Relaxed structures from a DFT study of the 90° Shockley partial in InAs (F-43m)

They can include metastable forms and reference structures, such as a clean host or a free molecule. Learned potentials proposed many of the starting structures, and made any amorphous part.

A clean dipole's atoms and cell (144 As and 144 In atoms), relaxed in r2SCAN:
288
Lattice="21.1205 -21.2173 0.0179 23.682 21.2173 -0.0419 0 0 8.6403" pbc="T T T"
As 11.814 -11.036 0.023
As 21.869 -7.515 0.001
As 29.281 -7.522 -0.002
In 31.761 -6.653 0.018
In 9.262 -6.591 0.017
In 24.361 -6.621 -0.002
As 38.997 -4.072 -0.009
As 24.508 -3.971 -0.006
As 31.836 -4.003 0
As 9.162 -3.946 0.019
In 4.111 -3.084 0.006
In 19.582 -3.094 -0.005
In 1.159 0.442 0.008
In 8.478 0.404 0.042
As 38.151 3.042 -0.01
As 22.821 3.093 -0.013
In 17.968 4.033 -0.008
In 25.322 4.003 -0.015
As 25.435 6.646 -0.008
As 32.974 6.589 0.035
As 18.034 6.663 0.002
In 20.507 7.534 -0.007
In 27.939 7.523 -0.003
In 35.482 7.509 -0.008
As 13.08 10.124 -0.018
As 20.518 10.173 0.002
As 27.976 10.172 -0.008
In 15.555 10.992 0.031
In 22.995 11.067 -0.012
In 30.479 11.059 0.007
As 22.942 13.713 -0.016
As 30.447 13.71 -0.016
In 17.986 14.51 -0.009
In 25.428 14.597 -0.022
In 20.311 18.104 -0.031
As 3.673 -0.456 0.077
In 32.959 3.919 0.109
As 15.519 13.627 0.088
In 15.011 0.622 0.227
In 34.325 -3.206 0.283
As 35.02 -0.641 0.884
In 12.493 0.618 1.473
As 37.325 -0.646 1.832
As 13.195 -3.85 1.986
As 28.023 -14.554 2.133
As 30.466 -11.057 2.143
In 13.113 -6.517 2.092
As 28.163 -3.997 2.145
In 23.296 -3.069 2.149
In 15.808 -3.036 2.127
As 31.067 -0.511 2.078
As 23.719 -0.44 2.128
In 26.245 0.467 2.056
In 42.265 0.468 2.112
As 4.545 3.077 2.143
As 11.806 3.129 2.084
As 26.583 3.101 2.132
In 6.986 4.03 2.093
In 29.124 3.965 2.146
In 14.241 4.079 2.109
As 36.727 6.541 2.137
In 9.375 7.532 2.094
As 26.696 13.723 2.142
In 21.686 14.575 2.146
In 29.195 14.62 2.149
As 21.555 17.22 2.129
In 24.023 18.118 2.12
As 23.631 20.754 2.12
As 18.243 -18.113 2.159
In 20.736 -17.225 2.164
As 20.61 -14.584 2.162
In 15.554 -13.726 2.168
In 23.099 -13.702 2.159
As 15.56 -11.058 2.163
As 23.061 -11.057 2.157
In 32.96 -10.251 2.152
In 18.071 -10.166 2.165
In 25.542 -10.164 2.157
In 10.57 -10.1 2.189
As 32.944 -7.625 2.156
As 18.123 -7.51 2.171
As 25.576 -7.52 2.155
As 10.588 -7.425 2.175
In 20.634 -6.629 2.163
In 28.058 -6.644 2.152
As 20.789 -3.979 2.168
As 5.413 -3.949 2.179
In 37.78 -3.253 2.17
In 30.645 -3.144 2.16
In 7.918 -3.018 2.221
As 16.437 -0.458 2.189
In 4.973 0.445 2.211
In 18.899 0.435 2.18
As 19.132 3.081 2.152
In 36.777 3.854 2.151
In 21.607 3.986 2.152
As 21.718 6.631 2.155
As 29.205 6.622 2.151
As 14.311 6.698 2.152
In 16.799 7.511 2.164
In 24.2 7.535 2.155
In 31.725 7.495 2.201
As 16.8 10.143 2.185
As 24.235 10.183 2.152
As 31.757 10.167 2.166
In 19.27 11.032 2.163
In 26.728 11.073 2.151
As 19.22 13.672 2.163
In 35.407 -6.776 2.293
As 34.174 2.996 2.315
As 7.516 -0.387 2.351
As 35.351 -4.15 2.477
In 33.45 0.45 2.732
As 12.726 -0.434 3.955
In 38.381 0.458 4.142
In 12.056 -2.991 4.223
As 40.942 -0.452 4.197
In 29.805 0.449 4.176
As 15.423 3.065 4.248
As 21.97 -18.13 4.322
In 24.45 -17.242 4.325
As 16.848 -14.59 4.321
As 24.325 -14.6 4.32
In 19.352 -13.705 4.32
In 26.801 -13.717 4.313
As 19.328 -11.058 4.319
As 26.749 -11.077 4.314
As 11.819 -11.05 4.337
In 21.825 -10.174 4.317
In 29.227 -10.218 4.308
In 14.315 -10.105 4.312
As 29.222 -7.589 4.313
As 21.873 -7.526 4.316
As 14.34 -7.432 4.289
In 31.719 -6.832 4.323
In 16.875 -6.587 4.326
In 24.36 -6.624 4.312
In 9.348 -6.451 4.339
As 31.697 -4.219 4.301
As 24.501 -3.98 4.307
As 39.012 -4.044 4.346
As 16.995 -3.933 4.334
As 9.389 -3.757 4.346
In 4.082 -3.098 4.328
In 19.547 -3.069 4.32
In 26.989 -3.085 4.303
As 3.675 -0.465 4.318
As 27.333 -0.449 4.27
In 1.186 0.449 4.295
In 15.205 0.403 4.342
In 22.528 0.452 4.322
As 22.837 3.091 4.306
As 30.36 3.055 4.324
As 38.124 3.089 4.299
As 8.144 3.205 4.28
In 17.893 3.957 4.303
In 25.338 3.994 4.296
In 40.648 3.98 4.271
In 10.615 4.074 4.263
As 17.999 6.604 4.322
As 25.454 6.645 4.306
As 10.608 6.702 4.255
In 13.085 7.543 4.311
In 20.475 7.498 4.313
In 27.956 7.541 4.307
In 35.486 7.49 4.304
As 20.503 10.142 4.317
As 13.071 10.168 4.317
As 28.005 10.198 4.306
In 22.979 11.049 4.312
In 30.511 11.111 4.316
As 22.932 13.694 4.306
As 30.523 13.781 4.301
In 17.989 14.531 4.33
In 25.415 14.583 4.299
As 25.279 17.227 4.285
In 20.315 18.136 4.278
As 20.009 -0.448 4.386
As 32.97 6.579 4.387
In 15.565 10.977 4.354
As 15.542 13.603 4.408
In 32.941 3.909 4.465
In 34.066 -3.241 4.624
In 8.678 0.613 4.557
As 33.452 -0.659 5.251
In 11.19 0.607 5.806
As 31.142 -0.647 6.18
In 30.596 -3.235 6.442
As 37.385 -0.518 6.352
In 42.239 0.451 6.354
As 11.821 3.128 6.389
In 14.294 3.983 6.425
In 9.378 7.526 6.43
As 21.552 17.232 6.442
In 24.021 18.133 6.442
As 23.645 20.773 6.408
As 18.218 -18.125 6.477
In 20.717 -17.24 6.48
As 20.598 -14.594 6.484
As 28.023 -14.561 6.487
In 15.601 -13.678 6.482
In 23.089 -13.714 6.482
As 23.051 -11.067 6.48
As 30.467 -11.057 6.47
As 15.578 -11.023 6.468
In 18.089 -10.155 6.477
In 25.532 -10.174 6.471
In 32.953 -10.224 6.5
In 10.573 -10.105 6.496
As 32.942 -7.597 6.512
As 18.138 -7.507 6.469
As 25.559 -7.532 6.475
As 10.588 -7.429 6.494
In 28.044 -6.677 6.477
In 20.646 -6.627 6.474
In 13.112 -6.52 6.476
As 5.392 -3.981 6.478
As 20.796 -3.983 6.466
As 28.119 -4.036 6.476
As 13.184 -3.846 6.481
In 37.765 -3.159 6.486
In 23.303 -3.08 6.47
In 7.885 -3.03 6.481
In 15.775 -3.011 6.517
As 7.245 -0.453 6.532
As 23.731 -0.454 6.477
In 4.788 0.435 6.518
In 18.717 0.444 6.529
In 26.22 0.482 6.463
As 4.538 3.083 6.472
As 19.108 3.075 6.468
As 26.565 3.113 6.468
In 6.992 4.02 6.473
In 21.598 3.971 6.462
In 29.09 3.996 6.454
In 36.862 3.988 6.499
As 14.303 6.626 6.45
As 21.712 6.62 6.471
As 29.195 6.645 6.475
As 36.78 6.638 6.468
In 16.779 7.491 6.483
In 24.198 7.52 6.464
In 31.71 7.526 6.52
As 16.795 10.128 6.512
As 24.232 10.168 6.469
As 31.752 10.188 6.484
In 19.269 11.013 6.478
In 26.725 11.055 6.465
As 19.23 13.653 6.478
As 26.685 13.704 6.457
In 21.688 14.585 6.462
In 29.182 14.594 6.453
In 35.418 -6.766 6.578
As 34.358 3.059 6.641
As 35.371 -4.136 6.694
As 16.164 -0.382 6.656
In 35.029 0.505 7.046
As 10.953 -0.453 8.274
In 38.666 0.421 8.447
In 11.66 -3.009 8.536
As 27.544 -0.443 8.545
In 30.112 0.47 8.485
As 21.96 -18.132 8.642
In 24.438 -17.241 8.644
As 16.851 -14.577 8.647
As 24.331 -14.593 8.641
In 19.355 -13.696 8.646
In 26.794 -13.662 8.63
As 19.326 -11.047 8.643
As 26.77 -11.025 8.633
In 21.824 -10.164 8.64
In 29.257 -10.164 8.627
In 14.325 -10.143 8.636
As 14.378 -7.484 8.609
In 16.902 -6.622 8.635
As 17.052 -3.979 8.63
In 26.998 -3.059 8.629
As 20.015 -0.471 8.629
As 41.138 -0.467 8.563
In 22.503 0.457 8.613
As 8.206 3.072 8.607
As 30.393 3.098 8.597
As 15.507 3.21 8.618
In 10.642 4.025 8.56
In 40.644 3.993 8.609
As 10.604 6.658 8.582
In 13.087 7.495 8.609
As 25.3 17.242 8.601

A clean dipole's atoms and cell (144 As and 144 In atoms), relaxed in r2SCAN:
288
Lattice="21.1048 -21.222 0.0243 23.6262 21.222 0.1321 0 0 8.6403" pbc="T T T"
As 20.87 -11.052 0.049
As 18.404 -14.576 0.109
As 25.838 -14.605 0.1
In 20.9 -13.699 0.099
In 28.295 -13.687 0.085
As 13.362 -11.017 0.087
In 15.879 -10.142 0.054
As 8.405 -7.425 0.085
In 10.905 -6.425 0.103
In 5.675 -3.072 0.135
As 9.665 3.159 0.124
In 4.853 3.973 0.139
As 29.513 10.207 0.137
As 17.033 13.641 0.117
As 23.487 -18.141 0.168
In 18.529 -17.22 0.166
As 10.936 -3.732 0.155
In 2.716 0.442 0.236
In 34.508 3.887 0.224
As 34.489 6.568 0.213
In 36.987 7.532 0.24
In 32.019 11.124 0.195
As 24.441 13.726 0.17
In 19.474 14.596 0.153
In 26.934 14.608 0.194
As 19.329 17.245 0.245
As 26.803 17.252 0.25
In 35.569 -3.294 0.261
As 5.22 -0.453 0.323
As 39.652 3.115 0.318
In 21.786 18.153 0.255
As 42.49 -0.433 0.386
In 39.97 0.475 0.454
In 10.182 0.58 0.646
As 35.045 -0.702 0.768
As 32.709 -0.696 1.668
In 12.819 0.593 1.694
In 32.099 -3.284 2.004
As 17.803 -0.462 1.965
As 25.263 -0.42 2.037
In 20.311 0.441 2.037
In 27.781 0.494 1.97
As 27.068 -7.519 2.143
In 29.547 -6.669 2.127
In 22.182 -6.62 2.146
As 22.342 -3.972 2.098
As 29.61 -4.023 2.071
As 14.804 -3.922 2.103
In 17.363 -3.08 2.094
In 24.834 -3.048 2.085
As 20.61 3.079 2.108
As 28.095 3.126 2.113
As 13.276 3.179 2.146
In 15.745 3.989 2.097
In 23.097 4.002 2.118
In 30.639 3.975 2.129
As 15.826 6.623 2.132
In 10.886 7.552 2.142
In 13.372 10.946 2.141
As 24.575 -11.062 2.202
As 17.128 -11.04 2.218
As 31.971 -11.047 2.163
In 19.632 -10.162 2.205
In 27.045 -10.162 2.188
In 12.12 -10.075 2.246
As 34.461 -7.657 2.153
As 19.686 -7.515 2.154
In 7.091 -6.578 2.246
In 14.686 -6.57 2.159
As 30.717 6.632 2.234
As 8.418 6.683 2.224
As 23.214 6.65 2.178
In 18.294 7.505 2.163
In 25.703 7.552 2.201
As 18.308 10.145 2.211
In 20.77 11.067 2.242
As 19.776 -18.117 2.332
In 22.263 -17.236 2.322
As 14.637 -14.577 2.275
As 22.137 -14.593 2.265
In 17.146 -13.691 2.263
In 24.617 -13.708 2.255
As 12.146 -7.396 2.255
In 36.905 -6.737 2.305
As 7.005 -3.93 2.287
In 9.502 -2.949 2.347
As 6.063 3.079 2.307
In 8.492 4.053 2.274
As 25.743 10.2 2.264
In 28.242 11.087 2.298
As 20.712 13.714 2.309
In 23.186 14.608 2.334
As 36.815 -4.103 2.41
In 39.206 -3.074 2.439
As 1.496 -0.451 2.393
As 35.857 3.045 2.43
In 33.236 7.508 2.359
As 33.26 10.183 2.359
As 28.215 13.738 2.351
As 23.038 17.253 2.407
In 25.519 18.137 2.417
In 6.437 0.445 2.494
In 43.718 0.464 2.539
In 38.37 3.992 2.467
As 38.731 -0.446 2.641
As 8.936 -0.382 2.772
In 36.183 0.434 2.829
As 14.06 -0.373 3.895
In 31.574 0.45 3.932
As 29.019 -0.423 4.105
In 16.582 0.425 4.112
As 33.197 -4.25 4.19
As 26.026 -3.952 4.248
In 28.506 -3.041 4.223
As 21.531 -0.449 4.199
In 24.039 0.479 4.203
In 30.731 -10.214 4.322
As 30.721 -7.588 4.293
As 15.93 -7.488 4.324
As 23.403 -7.513 4.31
In 33.221 -6.859 4.304
In 18.449 -6.622 4.31
In 25.881 -6.602 4.299
As 18.603 -3.978 4.257
In 21.122 -3.078 4.256
In 13.572 -2.962 4.262
As 16.917 3.061 4.253
As 24.333 3.118 4.274
As 31.931 3.062 4.283
In 19.391 3.963 4.271
In 26.843 4.022 4.279
In 12.096 4.101 4.322
As 19.506 6.611 4.32
As 12.116 6.719 4.298
In 14.612 7.494 4.294
In 21.976 7.531 4.341
As 14.611 10.118 4.305
As 18.404 -14.576 4.429
As 25.838 -14.605 4.421
In 20.9 -13.699 4.42
In 28.295 -13.687 4.405
As 20.87 -11.052 4.369
As 28.253 -11.054 4.352
As 13.362 -11.017 4.408
In 23.357 -10.162 4.358
In 15.879 -10.142 4.374
As 8.405 -7.425 4.405
In 10.905 -6.425 4.423
As 9.665 3.159 4.444
As 26.955 6.67 4.357
In 29.467 7.548 4.396
As 22.006 10.18 4.399
In 17.076 11.006 4.373
In 24.488 11.079 4.427
As 17.033 13.641 4.437
As 23.487 -18.141 4.488
In 18.529 -17.22 4.487
As 10.936 -3.732 4.475
In 5.675 -3.072 4.455
In 34.508 3.887 4.544
In 4.853 3.973 4.459
As 34.489 6.568 4.533
As 29.513 10.207 4.457
In 32.019 11.124 4.515
As 24.441 13.726 4.49
In 19.474 14.596 4.474
In 26.934 14.608 4.514
In 35.568 -3.294 4.581
As 5.22 -0.453 4.643
In 2.716 0.442 4.556
As 39.652 3.115 4.638
In 36.987 7.532 4.56
As 19.329 17.245 4.565
As 26.803 17.252 4.57
In 21.786 18.153 4.575
As 42.49 -0.433 4.706
In 39.97 0.475 4.774
In 10.181 0.58 4.966
As 35.045 -0.701 5.088
As 32.709 -0.695 5.989
In 12.819 0.593 6.014
In 32.099 -3.284 6.324
As 17.803 -0.462 6.286
In 27.782 0.494 6.29
In 29.547 -6.669 6.448
As 22.342 -3.972 6.418
As 29.61 -4.023 6.391
As 14.804 -3.922 6.424
In 17.363 -3.08 6.414
In 24.833 -3.048 6.405
As 25.263 -0.42 6.357
In 20.311 0.441 6.357
As 20.61 3.079 6.428
As 28.095 3.126 6.433
In 15.745 3.989 6.417
In 23.097 4.002 6.439
In 30.639 3.975 6.449
As 24.575 -11.062 6.522
As 17.128 -11.04 6.538
As 31.971 -11.047 6.483
In 19.632 -10.162 6.525
In 27.045 -10.162 6.509
As 34.461 -7.657 6.473
As 19.686 -7.515 6.474
As 27.068 -7.519 6.463
In 14.686 -6.57 6.479
In 22.182 -6.62 6.466
As 13.276 3.179 6.466
As 15.826 6.623 6.452
As 8.418 6.683 6.544
As 23.214 6.65 6.498
In 18.294 7.505 6.483
In 10.886 7.552 6.462
In 25.703 7.552 6.521
As 18.308 10.144 6.531
In 13.372 10.946 6.461
In 22.263 -17.236 6.642
As 14.637 -14.577 6.595
As 22.137 -14.593 6.585
In 17.146 -13.691 6.583
In 24.617 -13.708 6.575
In 12.12 -10.075 6.566
As 12.146 -7.396 6.575
In 36.905 -6.737 6.625
In 7.091 -6.578 6.566
As 7.005 -3.93 6.607
As 6.063 3.079 6.627
In 8.492 4.053 6.594
As 30.718 6.632 6.554
As 25.743 10.2 6.584
In 20.77 11.067 6.562
In 28.242 11.087 6.619
As 20.712 13.714 6.629
As 19.776 -18.117 6.652
As 36.815 -4.103 6.73
In 9.503 -2.949 6.667
As 1.496 -0.451 6.713
As 35.857 3.045 6.75
In 33.236 7.508 6.679
As 33.26 10.183 6.679
As 28.215 13.738 6.671
In 23.186 14.608 6.655
As 23.038 17.253 6.727
In 25.519 18.137 6.737
In 39.206 -3.073 6.76
In 6.437 0.445 6.815
In 38.37 3.992 6.787
In 43.718 0.464 6.859
As 38.731 -0.446 6.961
As 8.936 -0.383 7.093
In 36.182 0.434 7.15
As 14.06 -0.373 8.215
In 31.574 0.45 8.252
As 29.019 -0.423 8.425
In 16.582 0.425 8.432
As 33.197 -4.25 8.51
In 28.506 -3.041 8.543
As 21.531 -0.449 8.52
In 24.039 0.479 8.524
In 30.731 -10.214 8.642
As 30.721 -7.587 8.613
As 15.93 -7.488 8.644
As 23.403 -7.513 8.63
In 33.221 -6.859 8.624
In 18.448 -6.622 8.63
In 25.881 -6.602 8.619
As 18.603 -3.978 8.577
As 26.026 -3.952 8.568
In 21.122 -3.078 8.576
In 13.571 -2.962 8.582
As 16.917 3.061 8.573
As 24.333 3.118 8.595
As 31.931 3.063 8.603
In 19.392 3.963 8.591
In 26.843 4.022 8.599
In 12.096 4.101 8.643
As 19.506 6.611 8.64
As 12.116 6.719 8.618
In 14.612 7.494 8.614
As 14.611 10.118 8.625
As 28.253 -11.054 8.672
In 23.357 -10.162 8.678
As 26.955 6.67 8.677
In 21.976 7.531 8.661
In 29.467 7.548 8.716
As 22.006 10.18 8.719
In 17.076 11.006 8.693
In 24.488 11.079 8.748

A clean dipole's atoms and cell (144 As and 144 In atoms), relaxed in r2SCAN:
288
Lattice="21.1036 -21.234 0.0925 23.6678 21.234 0.1686 0 0 8.6403" pbc="T T T"
In 19.123 -17.263 0.107
As 19.018 -14.61 0.099
In 13.962 -13.76 0.08
As 13.974 -11.072 0.07
As 21.483 -11.071 0.11
In 16.478 -10.183 0.098
As 16.526 -7.513 0.109
In 19.046 -6.648 0.124
As 19.186 -3.991 0.138
In 14.171 -3.106 0.135
In 21.715 -3.092 0.135
As 17.568 3.087 0.132
In 20.058 3.993 0.139
As 20.149 6.634 0.131
As 12.757 6.803 0.09
In 15.265 7.569 0.103
In 17.724 11.07 0.141
As 14.835 -0.5 0.218
As 22.038 -0.452 0.156
In 17.335 0.449 0.183
In 35.192 3.796 0.227
As 35.147 6.507 0.227
As 22.655 10.179 0.15
In 25.145 11.062 0.164
In 32.667 11.059 0.214
As 17.668 13.692 0.166
As 25.098 13.711 0.175
In 20.122 14.615 0.173
In 27.589 14.58 0.185
As 27.479 17.232 0.184
As 19.993 17.251 0.203
In 22.448 18.151 0.195
In 36.274 -3.088 0.27
As 35.743 -0.539 0.329
As 43.207 -0.443 0.302
As 40.303 3.078 0.28
In 40.647 0.426 0.378
As 9.839 -0.37 1.889
As 2.176 -0.478 2.145
In 7.19 0.473 2.065
As 15.243 -14.639 2.244
In 12.723 -10.157 2.224
As 12.75 -7.462 2.212
In 7.708 -6.627 2.193
As 7.644 -3.954 2.186
In 10.148 -3.036 2.166
In 28.403 0.444 2.178
As 6.705 3.09 2.167
As 13.866 3.269 2.207
In 9.088 4.136 2.172
As 9.052 6.744 2.198
As 11.509 10.227 2.236
In 14.014 11.026 2.245
In 20.776 -20.779 2.264
As 20.408 -18.141 2.263
In 22.875 -17.242 2.259
As 22.758 -14.601 2.265
In 17.739 -13.74 2.256
In 25.226 -13.7 2.27
As 17.736 -11.077 2.256
As 25.196 -11.061 2.281
In 20.235 -10.191 2.27
In 27.661 -10.139 2.291
As 35.09 -7.606 2.314
As 20.293 -7.537 2.276
As 27.69 -7.513 2.296
In 15.283 -6.631 2.28
In 22.794 -6.635 2.283
In 30.175 -6.64 2.303
As 15.402 -3.961 2.314
As 22.943 -3.987 2.285
As 30.228 -4.022 2.28
In 17.962 -3.097 2.302
In 25.451 -3.063 2.278
In 32.686 -3.106 2.254
As 33.326 -0.589 2.27
As 25.841 -0.435 2.25
As 21.24 3.081 2.302
As 28.748 3.087 2.28
In 31.332 3.902 2.287
In 16.4 4.047 2.275
In 23.75 3.998 2.299
As 23.857 6.646 2.306
As 31.366 6.58 2.321
As 16.454 6.667 2.27
In 18.944 7.538 2.29
In 26.362 7.532 2.318
In 11.521 7.62 2.252
As 18.946 10.168 2.296
As 26.394 10.186 2.328
In 21.422 11.069 2.311
In 28.898 11.058 2.343
As 21.367 13.707 2.324
As 28.874 13.721 2.348
In 16.424 14.586 2.319
In 23.841 14.594 2.335
As 23.719 17.237 2.343
In 26.192 18.114 2.343
As 37.434 -4.027 2.449
As 18.354 -0.462 2.412
In 20.889 0.45 2.35
In 13.983 0.689 2.359
As 36.487 2.986 2.441
In 38.992 3.921 2.441
In 33.894 7.431 2.381
As 33.908 10.126 2.374
In 39.853 -3.064 2.46
As 39.378 -0.45 2.542
In 36.68 0.308 2.59
As 5.911 -0.463 4.199
In 31.919 0.343 4.225
In 10.267 0.695 4.214
As 11.521 -3.836 4.338
In 6.296 -3.105 4.335
In 3.378 0.443 4.283
In 5.456 3.999 4.322
As 24.113 -18.156 4.416
In 19.143 -17.246 4.424
As 19.025 -14.597 4.418
As 26.461 -14.598 4.429
In 13.949 -13.774 4.398
In 21.509 -13.714 4.426
In 28.9 -13.642 4.445
As 13.968 -11.082 4.388
As 21.484 -11.066 4.433
In 16.477 -10.202 4.417
In 23.968 -10.169 4.442
As 8.998 -7.497 4.356
As 16.539 -7.535 4.429
As 24.008 -7.525 4.449
In 19.056 -6.658 4.437
In 11.496 -6.546 4.368
As 33.815 -4.216 4.377
As 19.203 -4.005 4.449
In 21.733 -3.102 4.449
In 29.11 -3.076 4.443
In 14.113 -3.039 4.444
As 29.401 -0.446 4.438
In 24.669 0.463 4.433
As 17.525 3.084 4.444
As 10.312 3.279 4.353
In 27.513 3.972 4.449
In 12.791 4.132 4.441
As 12.754 6.74 4.407
In 15.249 7.561 4.429
As 15.241 10.174 4.416
As 28.881 -11.025 4.453
In 31.359 -10.163 4.48
As 31.359 -7.557 4.467
In 33.864 -6.796 4.478
In 26.49 -6.607 4.454
As 26.613 -3.971 4.452
As 22.14 -0.472 4.46
In 17.077 0.468 4.545
As 32.527 2.975 4.465
As 24.973 3.101 4.452
In 20.035 3.985 4.451
As 20.138 6.628 4.454
As 27.604 6.631 4.47
In 22.628 7.533 4.463
In 30.129 7.488 4.485
As 22.651 10.18 4.474
As 30.156 10.161 4.5
In 17.718 11.06 4.451
In 25.141 11.066 4.486
In 32.664 11.05 4.529
As 17.667 13.683 4.465
As 25.097 13.716 4.499
In 20.125 14.6 4.482
In 27.589 14.586 4.506
As 20.016 17.234 4.498
As 27.477 17.239 4.51
In 22.466 18.141 4.505
In 36.193 -3.206 4.636
As 43.266 -0.45 4.595
In 40.747 0.457 4.584
As 40.33 3.095 4.596
In 35.133 3.782 4.578
As 35.126 6.496 4.557
As 14.415 -0.373 4.693
As 35.697 -0.619 5.033
As 33.353 -0.634 6.21
As 9.443 -0.491 6.359
In 6.955 0.459 6.413
In 12.725 -10.158 6.545
As 12.755 -7.464 6.533
In 7.688 -6.66 6.513
As 7.606 -3.999 6.499
In 32.792 -3.22 6.546
In 10.106 -3.1 6.473
As 2.204 -0.452 6.475
As 6.676 3.096 6.479
In 9.068 4.131 6.524
As 9.045 6.741 6.509
As 11.506 10.222 6.546
In 20.761 -20.786 6.607
As 20.404 -18.144 6.589
In 22.877 -17.253 6.584
As 15.26 -14.609 6.562
As 22.76 -14.608 6.586
In 17.754 -13.724 6.578
In 25.229 -13.704 6.594
As 17.74 -11.066 6.582
As 25.202 -11.062 6.602
In 20.237 -10.183 6.593
In 27.669 -10.135 6.615
As 20.288 -7.531 6.605
As 27.704 -7.504 6.612
In 15.286 -6.627 6.578
In 22.788 -6.635 6.611
In 30.19 -6.623 6.625
As 15.398 -3.956 6.586
As 22.928 -3.988 6.618
As 30.277 -3.996 6.602
In 17.965 -3.122 6.606
In 25.431 -3.066 6.614
As 18.382 -0.487 6.615
As 25.787 -0.436 6.63
In 20.915 0.447 6.594
As 21.232 3.081 6.61
As 28.727 3.094 6.624
As 13.967 3.232 6.594
In 31.305 3.916 6.618
In 23.748 3.99 6.612
In 16.44 4.071 6.615
As 23.855 6.638 6.62
As 16.473 6.685 6.59
In 26.361 7.52 6.628
In 11.518 7.616 6.556
In 18.954 7.561 6.613
As 18.949 10.19 6.618
As 26.388 10.173 6.644
In 14.008 11.031 6.575
In 21.425 11.085 6.633
In 16.441 14.542 6.635
As 35.085 -7.599 6.662
In 28.32 0.459 6.651
As 36.549 2.984 6.727
In 39.014 3.964 6.747
As 31.359 6.591 6.656
In 33.888 7.442 6.708
As 33.906 10.134 6.697
In 28.893 11.039 6.659
As 21.365 13.725 6.65
As 28.858 13.698 6.666
In 23.842 14.608 6.658
As 23.718 17.253 6.675
In 26.192 18.135 6.669
As 37.459 -4.081 6.769
In 39.875 -3.114 6.751
As 39.638 -0.472 6.768
In 37.145 0.362 7.007
In 13.397 0.691 6.997
In 10.869 0.699 8.236
As 5.909 -0.483 8.622
In 32.441 0.323 8.647
In 3.384 0.447 8.649
In 5.469 4.002 8.65
As 24.125 -18.152 8.746
In 21.502 -13.721 8.744
As 9.006 -7.486 8.677
In 11.504 -6.525 8.684
As 11.54 -3.808 8.653
In 6.302 -3.13 8.661
As 29.707 -0.441 8.684
As 10.277 3.241 8.657
In 12.693 4.216 8.651
As 15.252 10.176 8.733
As 26.47 -14.595 8.755
In 28.912 -13.641 8.765
As 28.893 -11.021 8.776
In 23.968 -10.169 8.76
In 31.375 -10.16 8.799
As 24.02 -7.523 8.766
As 31.37 -7.547 8.788
In 33.855 -6.709 8.806
In 26.504 -6.6 8.771
As 33.86 -4.117 8.772
As 26.644 -3.961 8.76
In 29.138 -3.028 8.753
In 24.568 0.465 8.777
As 32.604 3.006 8.755
As 24.955 3.099 8.777
In 27.495 3.994 8.778
As 27.595 6.648 8.796
In 22.637 7.534 8.782
In 30.121 7.503 8.811
As 30.156 10.173 8.824

The stacking fault alone (6 As and 6 In atoms), relaxed in r2SCAN:
12
Lattice="3.7414 0 2.1601 2.4942 21.1898 0 0 0 4.3201" pbc="T T T"
In 2.494 7.507 2.16
As 2.494 10.153 2.16
In 4.988 11.035 2.16
As 4.988 13.681 2.16
In 2.494 18.095 2.16
As 2.494 20.748 2.16
In 1.247 0.445 4.32
As 1.247 3.099 4.32
In 3.741 3.98 4.32
As 3.741 6.625 4.32
In 3.741 14.563 4.32
As 3.741 17.208 4.32
